Relaxed point defects in AgHgHf6 (Pm-3)

Each is one defect in a periodic cell, named by the atoms that it adds and removes. Nearby atoms may have rearranged, and its site needn't be the most stable one. Unless it was free, the lattice is the bulk crystal's, which may come from another functional.

One Hg vacancy (Ag6Hf36Hg5), relaxed in r2SCAN+rVV10:
47
Lattice="-5.4731 -5.4731 5.4731 -5.4731 5.4731 5.4731 -16.4192 0 0" pbc="T T T"
Ag -10.946 0 0
Ag -5.465 0.009 0.009
Hg -13.683 -2.737 2.737
Hg -8.212 -2.737 2.739
Hf -17.78 0 2.737
Hf -15.065 -0.001 2.734
Hf -12.3 -0.001 2.739
Hf -9.586 0 2.736
Hf -6.838 -0.002 2.733
Hf -4.109 -0.002 2.74
Hg -8.212 2.737 2.738
Hf -16.421 -2.737 4.113
Hf -10.948 -2.737 4.106
Hf -5.467 -2.737 4.111
Hf -16.421 2.737 4.119
Hf -10.951 2.737 4.118
Hf -5.472 2.737 4.111
Hf -19.156 -4.12 5.475
Hf -13.685 -4.111 5.471
Hf -8.205 -4.11 5.475
Hf -19.156 -1.353 5.475
Hf -13.685 -1.363 5.471
Hf -8.205 -1.363 5.475
Ag -16.419 0 5.473
Ag -10.938 -0.009 5.482
Ag -5.481 0.009 5.464
Hf -19.153 1.363 5.476
Hf -13.683 1.353 5.471
Hf -8.214 1.363 5.472
Hf -19.153 4.111 5.476
Hf -13.683 4.12 5.471
Hf -8.214 4.11 5.472
Ag -5.481 5.464 5.464
Hf -21.888 -2.737 6.828
Hf -16.417 -2.737 6.827
Hf -10.948 -2.737 6.835
Hf -21.891 2.737 6.84
Hf -16.417 2.737 6.833
Hf -10.952 2.737 6.835
Hg -8.207 -2.737 8.208
Hf -23.253 0 8.21
Hf -20.538 0.001 8.207
Hf -17.773 0.001 8.212
Hf -15.059 0 8.209
Hf -12.311 0.002 8.206
Hf -9.582 0.002 8.213
Hg -8.208 2.737 8.208
